Relaxed surfaces of Ta6Ru6AsTe23 (Cm)

Miller indices refer to the conventional cell with roughly a = 14.4 Å, b = 11.0 Å, c = 12.7 Å, beta = 103.2°. A slab's termination, or an adsorbate's site, needn't be the most stable one. Unless it was free, the lattice is the bulk crystal's, which may come from another functional.

A (100) slab (2 As, 12 Ru, 12 Ta and 46 Te atoms), relaxed in RPBE with the first 24 atoms held:
72
Lattice="10.9666 0 0 0 12.6561 0 0 0 26.0825" pbc="T T F"
Te 3.655 4.649 10.805
Te 7.312 4.649 10.805
Te 0 4.444 11.035
Te 0 10.935 10.991
Te 3.648 10.93 11.041
Te 7.318 10.93 11.041
As 5.483 1.545 11.418
Te 2.013 1.622 11.441
Te 8.954 1.622 11.441
Te 1.793 7.679 11.552
Te 5.483 7.686 11.568
Te 9.173 7.679 11.552
Te 5.483 5.072 14.515
Te 1.788 11.57 14.552
Te 5.483 11.594 14.55
Te 9.179 11.57 14.552
Te 1.963 4.994 14.687
Te 9.003 4.994 14.687
Te 0 2.147 15.071
Te 0 8.328 15.108
Te 3.636 8.375 15.088
Te 7.331 8.375 15.088
Te 3.651 1.931 15.319
Te 7.315 1.931 15.319
Te 0 6.614 7.432
Te 0 0.477 7.47
Te 3.696 0.451 7.467
Te 7.271 0.451 7.467
Te 3.52 6.531 7.601
Te 7.446 6.531 7.601
Te 5.483 3.676 7.984
Te 1.845 9.895 7.976
Te 5.483 9.851 7.997
Te 9.121 9.895 7.976
Te 1.832 3.464 8.224
Te 9.135 3.464 8.224
Ru 5.483 6.033 9.393
Ta 1.845 12.495 9.428
Ta 9.122 12.495 9.428
Ru 1.556 5.933 9.453
Ru 9.411 5.933 9.453
Ta 0 8.379 9.543
Ta 5.483 12.426 9.51
Ru 3.953 2.18 9.565
Ru 7.013 2.18 9.565
Ta 3.652 8.321 9.602
Ta 7.314 8.321 9.602
Ru 0 2.099 9.659
Ru 3.928 4.405 16.542
Ru 7.038 4.405 16.542
Ru 0 4.503 16.481
Ta 3.639 10.967 16.512
Ta 7.328 10.967 16.512
Ru 1.534 0.653 16.645
Ru 9.432 0.653 16.645
Ta 5.483 6.85 16.627
Ta 0 10.903 16.603
Ru 5.483 0.569 16.746
Ta 1.829 6.787 16.689
Ta 9.138 6.787 16.689
Te 1.824 3.115 17.908
Te 9.143 3.115 17.908
Te 5.483 2.916 18.123
Te 5.483 9.415 18.101
Te 1.834 9.417 18.153
Te 9.133 9.417 18.153
As 0 0.052 18.501
Te 3.469 0.091 18.527
Te 7.498 0.091 18.527
Te 3.691 6.146 18.635
Te 7.275 6.146 18.635
Te 0 6.136 18.655

A (100) slab (2 As, 12 Ru, 12 Ta and 46 Te atoms), relaxed in RPBE with the first 36 atoms held:
72
Lattice="10.9666 0 0 0 12.6561 0 0 0 26.0825" pbc="T T F"
Te 0 0.477 6.22
Te 3.696 0.451 6.217
Te 7.271 0.451 6.217
Te 0 6.614 6.182
Te 3.52 6.531 6.351
Te 7.446 6.531 6.351
Te 5.483 3.676 6.734
Te 1.845 9.895 6.726
Te 5.483 9.851 6.747
Te 9.121 9.895 6.726
Te 1.832 3.464 6.974
Te 9.135 3.464 6.974
Ru 5.483 6.033 8.143
Ru 1.556 5.933 8.203
Ru 9.411 5.933 8.203
Ta 1.845 12.495 8.178
Ta 9.122 12.495 8.178
Ru 3.953 2.18 8.315
Ru 7.013 2.18 8.315
Ta 0 8.379 8.293
Ta 5.483 12.426 8.26
Ru 0 2.099 8.409
Ta 3.652 8.321 8.352
Ta 7.314 8.321 8.352
Te 3.655 4.649 9.555
Te 7.312 4.649 9.555
Te 0 10.935 9.741
Te 0 4.444 9.785
Te 3.648 10.93 9.791
Te 7.318 10.93 9.791
As 5.483 1.545 10.168
Te 2.013 1.622 10.191
Te 8.954 1.622 10.191
Te 1.793 7.679 10.302
Te 5.483 7.686 10.318
Te 9.173 7.679 10.302
Te 5.483 5.038 15.575
Te 1.787 11.519 15.569
Te 9.18 11.519 15.569
Te 5.483 11.551 15.574
Te 1.96 4.951 15.752
Te 9.007 4.951 15.752
Te 0 2.107 16.096
Te 0 8.263 16.136
Te 3.636 8.305 16.108
Te 7.331 8.305 16.108
Te 3.656 1.898 16.332
Te 7.31 1.898 16.332
Ru 0 4.453 17.536
Ta 3.637 10.909 17.527
Ta 7.33 10.909 17.527
Ru 3.924 4.354 17.593
Ru 7.042 4.354 17.593
Ta 0 10.849 17.621
Ru 1.537 0.599 17.662
Ru 9.429 0.599 17.662
Ta 5.483 6.803 17.688
Ru 5.483 0.517 17.766
Ta 1.83 6.744 17.753
Ta 9.137 6.744 17.753
Te 1.823 3.05 18.955
Te 9.143 3.05 18.955
Te 5.483 9.371 19.13
Te 5.483 2.854 19.163
Te 1.833 9.376 19.183
Te 9.133 9.376 19.183
As 0 0.018 19.515
Te 3.472 0.04 19.539
Te 7.495 0.04 19.539
Te 0 6.081 19.716
Te 3.691 6.092 19.694
Te 7.276 6.092 19.694

A (100) slab with H added as an adsorbate (2 As, 1 H, 12 Ru, 12 Ta and 46 Te atoms), relaxed in RPBE with the first 36 atoms held:
73
Lattice="10.9666 0 0 0 12.6561 0 0 0 26.0825" pbc="T T F"
Te 0 0.477 6.22
Te 3.696 0.451 6.217
Te 7.271 0.451 6.217
Te 0 6.614 6.182
Te 3.52 6.531 6.351
Te 7.446 6.531 6.351
Te 5.483 3.676 6.734
Te 1.845 9.895 6.726
Te 5.483 9.851 6.747
Te 9.121 9.895 6.726
Te 1.832 3.464 6.974
Te 9.135 3.464 6.974
Ru 5.483 6.033 8.143
Ru 1.556 5.933 8.203
Ru 9.411 5.933 8.203
Ta 1.845 12.495 8.178
Ta 9.122 12.495 8.178
Ru 3.953 2.18 8.315
Ru 7.013 2.18 8.315
Ta 0 8.379 8.293
Ta 5.483 12.426 8.26
Ru 0 2.099 8.409
Ta 3.652 8.321 8.352
Ta 7.314 8.321 8.352
Te 3.655 4.649 9.555
Te 7.312 4.649 9.555
Te 0 10.935 9.741
Te 0 4.444 9.785
Te 3.648 10.93 9.791
Te 7.318 10.93 9.791
As 5.483 1.545 10.168
Te 2.013 1.622 10.191
Te 8.954 1.622 10.191
Te 1.793 7.679 10.302
Te 5.483 7.686 10.318
Te 9.173 7.679 10.302
Te 5.483 4.768 15.52
Te 1.771 11.253 15.581
Te 5.483 11.27 15.552
Te 9.196 11.253 15.581
Te 1.964 4.699 15.692
Te 9.003 4.699 15.692
Te 0 1.859 16.059
Te 0 8.035 16.146
Te 3.636 8.036 16.063
Te 7.33 8.036 16.063
Te 3.654 1.628 16.293
Te 7.313 1.628 16.293
Ru 3.931 4.083 17.542
Ru 7.036 4.083 17.542
Ru 0 4.206 17.479
Ta 3.642 10.628 17.512
Ta 7.325 10.628 17.512
Ru 1.527 0.358 17.646
Ru 9.439 0.358 17.646
Ta 5.483 6.536 17.634
Ru 5.483 0.244 17.732
Ta 1.842 6.477 17.718
Ta 9.124 6.477 17.718
Ta 0 10.585 17.651
Te 1.832 2.818 18.898
Te 9.134 2.818 18.898
Te 5.483 2.586 19.12
Te 5.483 9.085 19.104
Te 1.875 9.042 19.174
Te 9.092 9.042 19.174
H 0 10.928 19.54
Te 3.482 12.425 19.512
Te 7.484 12.425 19.512
As 0 12.622 19.535
Te 0 5.82 19.671
Te 3.704 5.812 19.651
Te 7.262 5.812 19.651

A (100) slab with H added as an adsorbate (2 As, 1 H, 12 Ru, 12 Ta and 46 Te atoms), relaxed in RPBE with the first 36 atoms held:
73
Lattice="10.9666 0 0 0 12.6561 0 0 0 26.0825" pbc="T T F"
Te 0 0.477 6.22
Te 3.696 0.451 6.217
Te 7.271 0.451 6.217
Te 0 6.614 6.182
Te 3.52 6.531 6.351
Te 7.446 6.531 6.351
Te 5.483 3.676 6.734
Te 1.845 9.895 6.726
Te 5.483 9.851 6.747
Te 9.121 9.895 6.726
Te 1.832 3.464 6.974
Te 9.135 3.464 6.974
Ru 5.483 6.033 8.143
Ru 1.556 5.933 8.203
Ru 9.411 5.933 8.203
Ta 1.845 12.495 8.178
Ta 9.122 12.495 8.178
Ru 3.953 2.18 8.315
Ru 7.013 2.18 8.315
Ta 0 8.379 8.293
Ta 5.483 12.426 8.26
Ru 0 2.099 8.409
Ta 3.652 8.321 8.352
Ta 7.314 8.321 8.352
Te 3.655 4.649 9.555
Te 7.312 4.649 9.555
Te 0 10.935 9.741
Te 0 4.444 9.785
Te 3.648 10.93 9.791
Te 7.318 10.93 9.791
As 5.483 1.545 10.168
Te 2.013 1.622 10.191
Te 8.954 1.622 10.191
Te 1.793 7.679 10.302
Te 5.483 7.686 10.318
Te 9.173 7.679 10.302
Te 5.533 5.376 15.614
Te 1.825 11.878 15.639
Te 5.533 11.895 15.617
Te 9.24 11.878 15.638
Te 2.014 5.315 15.786
Te 9.052 5.315 15.787
Te 0.05 2.484 16.14
Te 3.687 8.647 16.146
Te 7.379 8.646 16.147
Te 0.049 8.618 16.19
Te 3.703 2.249 16.375
Te 7.362 2.249 16.373
Ru 3.975 4.703 17.635
Ru 7.09 4.703 17.635
Ru 0.05 4.819 17.573
Ta 3.691 11.245 17.571
Ta 7.375 11.244 17.571
Ru 1.595 0.993 17.719
Ru 9.47 0.993 17.718
Ta 5.533 7.153 17.722
Ta 0.049 11.127 17.665
Ru 5.533 0.866 17.802
Ta 1.893 7.096 17.808
Ta 9.173 7.096 17.808
Te 1.879 3.421 18.987
Te 9.186 3.421 18.985
Te 5.533 3.202 19.206
Te 1.907 9.678 19.248
Te 5.533 9.715 19.178
Te 9.159 9.677 19.249
As 0.049 0.258 19.456
Te 3.545 0.376 19.582
Te 7.522 0.376 19.582
Te 3.754 6.437 19.741
Te 7.311 6.437 19.741
Te 0.05 6.44 19.76
H 0.047 0.884 20.857

A (100) slab with CO added as an adsorbate (2 As, 1 C, 1 O, 12 Ru, 12 Ta and 46 Te atoms), relaxed in RPBE with the first 36 atoms held:
74
Lattice="10.9666 0 0 0 12.6561 0 0 0 26.0825" pbc="T T F"
Te 0 0.477 6.22
Te 3.696 0.451 6.217
Te 7.271 0.451 6.217
Te 0 6.614 6.182
Te 3.52 6.531 6.351
Te 7.446 6.531 6.351
Te 5.483 3.676 6.734
Te 1.845 9.895 6.726
Te 5.483 9.851 6.747
Te 9.121 9.895 6.726
Te 1.832 3.464 6.974
Te 9.135 3.464 6.974
Ru 5.483 6.033 8.143
Ru 1.556 5.933 8.203
Ru 9.411 5.933 8.203
Ta 1.845 12.495 8.178
Ta 9.122 12.495 8.178
Ru 3.953 2.18 8.315
Ru 7.013 2.18 8.315
Ta 0 8.379 8.293
Ta 5.483 12.426 8.26
Ru 0 2.099 8.409
Ta 3.652 8.321 8.352
Ta 7.314 8.321 8.352
Te 3.655 4.649 9.555
Te 7.312 4.649 9.555
Te 0 10.935 9.741
Te 0 4.444 9.785
Te 3.648 10.93 9.791
Te 7.318 10.93 9.791
As 5.483 1.545 10.168
Te 2.013 1.622 10.191
Te 8.954 1.622 10.191
Te 1.793 7.679 10.302
Te 5.483 7.686 10.318
Te 9.173 7.679 10.302
Te 5.483 4.575 15.478
Te 5.483 11.068 15.522
Te 1.944 4.504 15.669
Te 9.022 4.504 15.669
Te 1.718 10.997 15.704
Te 9.249 10.997 15.704
Te 3.636 7.828 16.044
Te 7.33 7.828 16.044
Te 0 1.639 16.073
Te 3.643 1.413 16.262
Te 7.324 1.413 16.262
Te 0 7.902 16.274
Ru 3.935 3.869 17.499
Ru 7.032 3.869 17.499
Ru 0 3.988 17.489
Ta 3.674 10.419 17.507
Ta 7.293 10.419 17.507
Ta 5.483 6.318 17.613
Ru 5.483 0.039 17.7
Ru 1.534 0.162 17.681
Ru 9.433 0.162 17.681
Ta 1.854 6.245 17.718
Ta 9.113 6.245 17.718
Ta 0 10.353 17.98
Te 1.843 2.631 18.898
Te 9.123 2.631 18.898
Te 5.483 2.379 19.075
Te 5.483 8.841 19.127
Te 2.062 8.753 19.213
Te 8.905 8.753 19.213
As 0 0.045 19.548
Te 3.519 12.213 19.518
Te 7.448 12.213 19.518
Te 3.717 5.553 19.637
Te 7.25 5.553 19.637
Te 0 5.608 19.677
C 0 10.324 20.136
O 0 10.247 21.311

A (100) slab (2 As, 12 Ru, 12 Ta and 46 Te atoms), relaxed in RPBE with the first 36 atoms held:
72
Lattice="10.9666 0 0 0 12.6561 0 0 0 26.0825" pbc="T T F"
Te 0 0.477 6.22
Te 3.696 0.451 6.217
Te 7.271 0.451 6.217
Te 0 6.614 6.182
Te 3.52 6.531 6.351
Te 7.446 6.531 6.351
Te 5.483 3.676 6.734
Te 1.845 9.895 6.726
Te 5.483 9.851 6.747
Te 9.121 9.895 6.726
Te 1.832 3.464 6.974
Te 9.135 3.464 6.974
Ru 5.483 6.033 8.143
Ru 1.556 5.933 8.203
Ru 9.411 5.933 8.203
Ta 1.845 12.495 8.178
Ta 9.122 12.495 8.178
Ru 3.953 2.18 8.315
Ru 7.013 2.18 8.315
Ta 0 8.379 8.293
Ta 5.483 12.426 8.26
Ru 0 2.099 8.409
Ta 3.652 8.321 8.352
Ta 7.314 8.321 8.352
Te 3.655 4.649 9.555
Te 7.312 4.649 9.555
Te 0 10.935 9.741
Te 0 4.444 9.785
Te 3.648 10.93 9.791
Te 7.318 10.93 9.791
As 5.483 1.545 10.168
Te 2.013 1.622 10.191
Te 8.954 1.622 10.191
Te 1.793 7.679 10.302
Te 5.483 7.686 10.318
Te 9.173 7.679 10.302
Te 5.483 4.649 15.529
Te 1.786 11.134 15.519
Te 9.181 11.134 15.519
Te 5.483 11.169 15.522
Te 1.961 4.565 15.702
Te 9.006 4.565 15.702
Te 0 1.726 16.041
Te 0 7.876 16.089
Te 3.636 7.919 16.067
Te 7.331 7.919 16.067
Te 3.655 1.516 16.28
Te 7.312 1.516 16.28
Ru 3.925 3.969 17.546
Ru 7.042 3.969 17.546
Ru 0 4.068 17.486
Ta 3.637 10.528 17.476
Ta 7.329 10.528 17.476
Ru 1.538 0.219 17.608
Ru 9.429 0.219 17.608
Ta 5.483 6.417 17.64
Ta 0 10.465 17.571
Ru 5.483 0.136 17.715
Ta 1.83 6.357 17.702
Ta 9.137 6.357 17.702
Te 1.821 2.667 18.906
Te 9.145 2.667 18.906
Te 5.483 2.471 19.116
Te 1.832 9 19.126
Te 5.483 8.993 19.073
Te 9.134 9 19.126
As 0 12.303 19.459
Te 3.471 12.316 19.489
Te 7.496 12.316 19.489
Te 3.691 5.71 19.645
Te 7.276 5.71 19.645
Te 0 5.7 19.664
